Relaxed surfaces of PtLi2O3 (Fddd)

Miller indices refer to the conventional cell with roughly a = 5.9 Å, b = 8.5 Å, c = 18.0 Å. A slab's termination, or an adsorbate's site, needn't be the most stable one. Unless it was free, the lattice is the bulk crystal's, which may come from another functional.

A (103) slab (40 Li, 60 O and 20 Pt atoms), relaxed in r2SCAN:
120
Lattice="8.442 0 0 0 12.5958 0 0 0 22.7693" pbc="T T F"
O 5.318 3.076 7.121
O 3.198 5.272 7.143
O 7.344 9.374 7.121
O 1.023 11.57 7.143
Pt 1.013 0.963 7.182
Li 5.195 1.082 7.172
O 7.451 1.088 7.203
O 0.911 3.015 7.176
Pt 7.303 3.088 7.18
Li 3.349 3.263 7.155
Li 1.195 5.107 7.192
Li 5.192 5.088 7.169
Pt 3.208 7.261 7.182
O 5.212 7.386 7.203
Li 7.468 7.38 7.172
O 3.31 9.313 7.176
Pt 5.36 9.386 7.18
Li 0.872 9.56 7.155
Li 3.026 11.405 7.192
Li 7.471 11.386 7.169
O 3.057 0.999 7.257
O 7.323 5.129 7.256
O 1.164 7.296 7.257
O 5.34 11.427 7.256
O 1.15 1.087 9.134
O 7.408 3.217 9.137
O 3.071 7.385 9.134
O 5.255 9.515 9.137
Li 1.108 3.199 9.197
Li 5.219 3.158 9.159
Li 3.205 5.167 9.154
Li 3.113 9.497 9.197
Li 7.444 9.456 9.159
Li 1.016 11.465 9.154
O 5.171 0.937 9.291
Pt 3.155 1.042 9.265
Li 7.339 1.021 9.29
O 3.163 3.07 9.347
Pt 7.387 5.23 9.268
O 0.978 5.311 9.261
O 7.492 7.235 9.291
Pt 1.066 7.34 9.265
Li 5.324 7.319 9.29
O 1.058 9.368 9.347
Pt 5.276 11.528 9.268
O 3.243 11.609 9.261
O 5.361 5.245 9.374
O 7.302 11.543 9.374
O 3.167 1.15 11.328
Li 5.281 1.105 11.328
Li 1.07 5.273 11.295
O 7.313 5.271 11.325
O 1.054 7.448 11.328
Li 7.382 7.403 11.328
Li 3.151 11.571 11.295
O 5.35 11.569 11.325
O 7.388 1.018 11.441
Li 1.06 1.063 11.442
O 1.129 3.195 11.444
Pt 3.162 3.186 11.376
O 5.196 3.252 11.405
O 3.246 5.214 11.365
Pt 5.28 5.28 11.393
O 5.275 7.316 11.441
Li 3.161 7.361 11.442
Pt 1.059 9.484 11.376
O 3.092 9.493 11.444
O 7.467 9.55 11.405
O 0.975 11.512 11.365
Pt 7.383 11.578 11.393
Li 7.372 3.194 11.475
Li 5.291 9.491 11.475
O 3.081 3.221 13.395
O 5.279 5.396 13.423
O 1.14 9.519 13.395
O 7.384 11.694 13.423
Li 3.118 1.148 13.479
Pt 7.376 1.126 13.505
O 0.95 1.231 13.479
Pt 1.055 3.236 13.502
O 7.464 3.155 13.508
Li 1.103 7.446 13.479
Pt 5.287 7.424 13.505
O 3.271 7.529 13.479
Pt 3.166 9.534 13.502
O 5.199 9.453 13.508
O 5.371 1.081 13.636
Li 5.237 3.299 13.615
O 1.034 5.249 13.633
Li 3.223 5.308 13.61
Li 7.334 5.267 13.573
O 7.292 7.379 13.636
Li 7.426 9.597 13.615
O 3.187 11.547 13.633
Li 0.998 11.606 13.61
Li 5.329 11.565 13.573
O 7.278 1.17 15.513
O 1.119 3.337 15.513
O 5.385 7.468 15.513
O 3.102 9.635 15.513
Li 0.974 1.086 15.598
O 3.23 1.081 15.567
Pt 5.234 1.205 15.588
O 5.244 3.194 15.626
Li 3.25 3.378 15.6
Li 7.247 3.359 15.578
Li 5.093 5.204 15.614
Pt 1.139 5.378 15.589
O 3.124 5.391 15.649
O 7.531 5.451 15.594
O 0.991 7.379 15.567
Li 3.247 7.384 15.598
Pt 7.429 7.503 15.588
O 7.419 9.492 15.626
Li 0.971 9.676 15.6
Li 5.416 9.657 15.578
Li 7.57 11.502 15.614
O 1.097 11.688 15.649
Pt 3.082 11.676 15.589
O 5.132 11.749 15.594

A (010) slab (24 Li, 36 O and 12 Pt atoms), relaxed in r2SCAN:
72
Lattice="5.8888 0 0 -2.9444 8.9794 0 0 0 24.9375" pbc="T T F"
O 2.174 0.679 7.128
O 2.243 3.811 7.128
Li 3.542 2.226 7.154
Li 0.875 2.264 7.154
Li 0.78 5.17 7.189
Pt 3.631 5.216 7.174
O -0.846 6.74 7.173
O 2.318 6.729 7.173
Pt -2.159 8.253 7.174
Li 0.693 8.299 7.189
O 5.225 0.713 7.27
O -0.808 3.777 7.27
Li 2.246 0.797 9.144
Li 2.17 3.692 9.144
O 3.789 5.203 9.128
O -2.317 8.266 9.128
Li 2.144 6.714 9.239
Li -0.672 6.756 9.239
Pt 5.147 0.749 9.28
O 0.626 2.249 9.309
O 3.791 2.241 9.309
Pt -0.73 3.741 9.28
O 0.7 5.178 9.375
O 0.772 8.291 9.375
O 5.093 0.685 11.335
O -0.676 3.804 11.335
Li 0.768 2.219 11.38
Li 3.648 2.271 11.38
Pt 0.745 5.239 11.403
O -0.65 6.726 11.392
O 2.123 6.743 11.392
Pt 0.728 8.23 11.403
O 2.245 0.683 11.504
O 2.172 3.807 11.504
Li 3.696 5.289 11.547
Li -2.223 8.18 11.547
Li 5.168 0.799 13.391
Li -0.751 3.69 13.391
O 0.773 5.172 13.434
O 0.7 8.297 13.434
Pt 2.217 0.75 13.534
O 0.822 2.236 13.545
O 3.595 2.254 13.545
Pt 2.2 3.74 13.534
O 3.621 5.175 13.603
Li -0.704 6.708 13.557
Li 2.176 6.761 13.557
O -2.148 8.294 13.603
O 2.172 0.688 15.562
O 2.244 3.801 15.562
O -0.846 6.739 15.629
O 2.318 6.731 15.629
Li 3.616 2.224 15.698
Li 0.8 2.266 15.698
Pt 3.675 5.239 15.658
Pt -2.203 8.23 15.658
O 5.261 0.714 15.809
O -0.845 3.776 15.809
Li 0.774 5.287 15.794
Li 0.698 8.182 15.794
Li 2.252 0.68 17.749
Li 2.165 3.809 17.749
O 3.753 5.203 17.668
O -2.281 8.266 17.668
Pt 5.103 0.727 17.764
O 3.791 2.239 17.765
O 0.626 2.251 17.765
Pt -0.686 3.763 17.764
O 0.702 5.169 17.809
Li 2.07 6.716 17.783
Li -0.598 6.753 17.783
O 0.771 8.3 17.809

A (101) slab (32 Li, 48 O and 16 Pt atoms), relaxed in r2SCAN:
96
Lattice="8.442 0 0 0 9.4498 0 0 0 25.425" pbc="T T F"
Li 0.775 1.425 7.154
O 7.347 1.568 7.242
Li 7.667 6.15 7.154
O 1.095 6.293 7.242
O 7.722 4.345 7.786
Pt 1.241 4.424 7.784
O 0.72 9.07 7.786
Pt 7.201 9.149 7.784
O 3.089 4.357 8.009
O 5.353 9.082 8.009
Li 4.904 4.482 8.246
Li 3.538 9.207 8.246
O 1.033 2.577 8.635
O 7.408 7.302 8.635
Pt 7.426 2.686 8.888
Pt 1.016 7.411 8.888
O 5.423 2.849 9.072
O 3.019 7.573 9.072
Li 3.037 2.769 9.155
Li 5.405 7.494 9.155
Li 5.41 0.953 9.925
Li 3.032 5.678 9.925
O 3.15 0.926 9.97
Li 0.94 0.998 10.021
O 5.292 5.651 9.97
Li 7.502 5.723 10.021
O 7.386 1.122 10.069
O 1.056 5.847 10.069
O 7.366 3.809 10.647
O 1.076 8.534 10.647
Pt 5.333 3.807 10.834
Pt 3.109 8.532 10.834
O 3.296 3.76 10.894
Li 0.949 4.073 10.907
O 5.146 8.485 10.894
Li 7.493 8.798 10.907
Pt 3.168 1.942 11.773
O 1.144 2.019 11.85
O 5.192 2.012 11.772
Li 7.415 2.001 11.766
Li 1.027 6.726 11.766
O 3.25 6.737 11.772
Pt 5.274 6.667 11.773
O 7.298 6.744 11.85
O 3.137 0.099 12.602
Li 5.292 0.08 12.648
Li 3.15 4.804 12.648
O 5.305 4.824 12.602
O 7.358 0.038 12.822
Li 1.071 0.058 12.777
O 1.084 4.763 12.822
Li 7.371 4.783 12.777
O 3.077 2.843 13.575
O 5.365 7.568 13.575
Pt 1.053 2.921 13.652
Li 5.248 2.862 13.659
O 7.471 2.851 13.653
O 0.971 7.576 13.653
Li 3.194 7.587 13.659
Pt 7.389 7.646 13.652
Li 3.272 0.79 14.518
O 0.925 1.103 14.531
Li 5.17 5.515 14.518
O 7.517 5.828 14.531
Pt 7.33 1.056 14.591
Pt 1.112 5.781 14.591
O 5.297 1.054 14.778
O 3.145 5.779 14.778
O 5.277 3.74 15.356
Li 3.281 3.865 15.404
O 3.165 8.465 15.356
Li 5.161 8.59 15.404
O 1.071 3.937 15.455
Li 7.253 3.91 15.5
Li 1.189 8.635 15.5
O 7.371 8.661 15.455
Li 1.184 2.094 16.27
Li 7.258 6.819 16.27
O 7.24 2.014 16.353
O 1.202 6.739 16.353
Pt 5.237 2.177 16.537
Pt 3.205 6.901 16.537
O 3.188 2.285 16.79
O 5.254 7.01 16.79
Li 7.759 0.38 17.179
Li 0.683 5.105 17.179
O 1.132 0.506 17.416
O 7.31 5.231 17.416
Pt 2.98 0.439 17.641
O 4.941 0.517 17.639
O 3.501 5.242 17.639
Pt 5.462 5.164 17.641
O 5.316 3.295 18.183
O 3.126 8.02 18.183
Li 3.446 3.437 18.271
Li 4.996 8.162 18.271

A (102) slab (40 Li, 60 O and 20 Pt atoms), relaxed in r2SCAN:
120
Lattice="8.442 0 0 4.221 10.7381 0 0 0 26.5548" pbc="T T F"
Li 9.174 4.282 7.156
O 7.299 4.494 7.177
O 5.304 2.303 7.454
O 9.316 2.471 7.548
Li 3.471 2.286 7.577
Pt 7.225 2.508 7.564
Li 5.333 0.416 7.973
Pt 0.988 0.46 7.984
O 3.037 0.467 8.035
O 7.427 0.541 8.004
O 5.246 9.259 8.337
Li 7.247 9.151 8.395
Li 11.7 9.15 8.411
O 9.532 9.191 8.48
Li 5.112 7.33 8.636
O 7.517 7.108 8.74
O 3.114 7.179 8.66
Pt 9.578 7.185 8.718
O 9.456 5.18 8.903
Pt 7.398 5.136 9.068
Li 3.288 5.345 9.203
O 5.387 5.216 9.254
O 7.446 3.128 9.418
Li 5.216 3.161 9.365
Li 9.571 3.102 9.487
O 3.189 2.986 9.607
O 1.164 1.014 9.859
Pt 3.168 0.977 9.989
Li 7.313 0.984 10.04
O 5.179 0.863 10.081
Li 5.28 9.556 10.338
Pt 9.491 9.642 10.441
O 7.462 9.737 10.435
O 11.518 9.677 10.523
O 9.474 7.628 10.637
Li 3.227 7.604 10.728
Li 7.347 7.613 10.73
O 5.305 7.602 10.936
O 7.353 5.586 11.11
O 3.286 5.515 11.206
Pt 5.323 5.597 11.216
Li 9.426 5.616 11.282
Pt 3.191 3.526 11.581
Li 7.397 3.546 11.613
O 5.226 3.601 11.562
O 9.602 3.558 11.661
O 3.173 1.529 11.957
O 7.41 1.399 12.104
Li 1.082 1.463 12.095
Li 5.277 1.483 12.062
O 9.585 10.084 12.438
O 5.204 10.07 12.477
Li 7.404 10.149 12.488
Pt 11.617 10.135 12.482
Pt 5.299 8.085 12.901
O 3.262 8.156 12.896
O 7.326 8.112 12.997
Li 9.517 8.098 12.989
O 5.306 6.074 13.221
Li 3.181 6.04 13.263
Li 7.402 6.031 13.292
O 9.527 5.997 13.334
O 3.105 3.958 13.558
Li 5.296 3.973 13.565
O 7.483 3.914 13.659
Pt 9.52 3.986 13.653
Li 3.183 1.921 14.067
Pt 7.396 1.936 14.073
O 0.983 2 14.078
O 5.364 1.987 14.117
Li 5.303 10.608 14.459
Li 9.498 10.587 14.493
O 11.631 10.671 14.451
O 7.394 10.542 14.598
O 5.381 8.512 14.894
Li 11.618 8.524 14.942
Pt 7.412 8.544 14.974
O 9.447 8.47 14.993
Li 5.205 6.454 15.273
Pt 9.544 6.473 15.339
O 7.507 6.555 15.349
O 3.132 6.484 15.445
O 9.526 4.469 15.619
Li 3.126 4.457 15.825
Li 7.448 4.466 15.827
O 5.253 4.442 15.918
O 7.297 2.393 16.031
O 3.241 2.334 16.12
Pt 5.27 2.429 16.114
Li 1.059 2.514 16.217
Li 7.313 0.349 16.515
O 5.179 0.469 16.474
Pt 3.168 0.356 16.566
O 1.164 0.318 16.696
O 7.41 9.085 16.948
O 11.667 8.942 17.136
Li 5.35 8.968 17.068
Li 9.437 8.909 17.189
O 9.608 6.855 17.3
Li 7.509 6.725 17.351
Pt 3.177 6.934 17.486
O 5.235 6.89 17.652
Pt 5.357 4.886 17.837
O 3.296 4.963 17.815
Li 9.333 4.741 17.919
O 7.335 4.891 17.895
O 5.311 2.88 18.074
Li 7.479 2.92 18.144
O 9.467 2.811 18.218
Li 3.026 2.92 18.16
O 3.037 0.866 18.519
O 7.427 0.792 18.551
Pt 0.988 0.872 18.571
Li 5.333 0.916 18.581
O 5.095 9.6 19.007
Pt 11.446 9.562 18.99
Li 7.692 9.784 18.978
O 9.525 9.767 19.101
O 3.078 7.577 19.378
Li 4.953 7.789 19.399

A (131) slab (40 Li, 60 O and 20 Pt atoms), relaxed in r2SCAN:
120
Lattice="9.4498 0 0 2.7523 9.3951 0 0 0 27.4246" pbc="T T F"
O 7.904 4.044 7.343
Li 3.677 6.478 7.327
O 8.673 6.407 7.428
Pt 9.74 4.88 7.528
Pt 6.917 5.691 7.798
O 1.969 5.914 7.767
O 4.966 5.229 8.059
O 4.585 0.177 8.402
Li 9.44 0.026 8.547
O 10.461 3.457 8.495
Li 2.864 4.282 8.61
Li 8.621 8.085 8.65
Li 5.486 3.434 8.737
O 10.439 8.727 8.705
O 3.761 7.812 8.814
Li 5.684 8.76 8.802
Li 8.52 2.876 9.101
O 6.465 7.062 9.158
O 3.796 2.802 9.332
Pt 11.313 7.063 9.43
O 6.54 1.977 9.68
Li 1.959 2.22 9.719
Pt 4.739 6.278 9.789
Pt 4.692 1.202 9.989
O 9.573 6.373 10.017
O 9.374 1.228 10.066
O 2.906 5.517 10.281
Pt 7.557 0.377 10.434
Li 7.824 5.731 10.36
O 2.867 0.458 10.509
O 5.679 4.793 10.738
Li 10.395 4.774 10.775
O 8.465 9.073 10.88
Li 3.764 8.893 11.03
Li 3.792 3.811 11.084
O 8.547 3.827 11.155
O 11.314 8.168 11.16
Li 6.617 3.038 11.435
Li 6.672 8.16 11.434
O 1.844 2.937 11.573
O 4.751 7.212 11.608
Li 9.472 7.337 11.683
O 4.66 2.104 11.875
Pt 9.446 2.172 11.899
Li 2.828 6.434 12.133
O 7.631 1.347 12.233
O 7.516 6.428 12.199
Pt 2.846 1.348 12.348
Pt 5.667 5.658 12.555
O 0.986 0.596 12.736
Li 5.746 0.568 12.749
O 10.336 5.636 12.686
O 3.877 4.846 13.038
Pt 8.504 4.808 12.956
Li 11.335 9.081 13.199
O 6.526 9.176 13.242
Li 1.908 3.952 13.391
O 6.651 4.075 13.351
Li 4.791 3.101 13.697
O 9.395 3.138 13.669
Li 4.659 8.277 13.728
O 9.505 8.24 13.756
Li 7.542 7.427 14.034
O 2.799 7.303 14.073
O 2.924 2.202 14.183
Li 7.565 2.297 14.226
O 5.573 6.532 14.387
Pt 10.396 6.57 14.469
Li 0.951 1.415 14.676
O 5.712 1.387 14.688
O 8.564 5.742 14.738
Pt 3.782 5.72 14.87
Pt 3.852 0.635 15.077
O 8.517 0.636 15.192
O 1.934 4.95 15.226
Li 6.622 4.944 15.292
Pt 9.454 9.206 15.526
O 4.789 9.274 15.549
Li 9.428 4.041 15.742
O 4.698 4.166 15.816
O 7.606 8.441 15.851
Li 2.778 3.219 15.991
Li 2.833 8.34 15.99
O 7.586 3.21 16.265
Li 5.658 7.568 16.341
O 10.352 7.551 16.269
Li 5.686 2.485 16.394
O 0.985 2.305 16.544
Li 8.505 6.604 16.65
O 3.771 6.586 16.686
O 3.831 1.525 16.915
Pt 8.59 1.606 16.991
Li 11.075 5.647 17.065
O 6.543 5.861 17.144
Pt 2.005 0.781 17.435
O 6.774 0.756 17.358
O 9.326 5.006 17.408
Pt 4.71 5.1 17.635
O 0.157 0.006 17.745
Li 7.49 9.158 17.706
Pt 7.587 4.316 17.994
O 5.654 8.576 18.092
O 2.984 4.316 18.266
Li 10.379 8.502 18.324
Li 3.765 2.618 18.622
O 5.688 3.566 18.611
O 8.461 2.651 18.72
Li 3.964 7.944 18.688
Li 10.278 3.293 18.775
Li 6.586 7.097 18.815
Li 6.707 1.958 18.878
O 8.438 7.921 18.93
O 2.112 1.806 19.023
O 4.484 6.149 19.366
Pt 2.533 5.688 19.626
O 7.481 5.464 19.657
Pt 9.159 6.498 19.897
O 10.227 4.971 19.997
Li 5.773 4.9 20.097
O 10.996 7.334 20.082
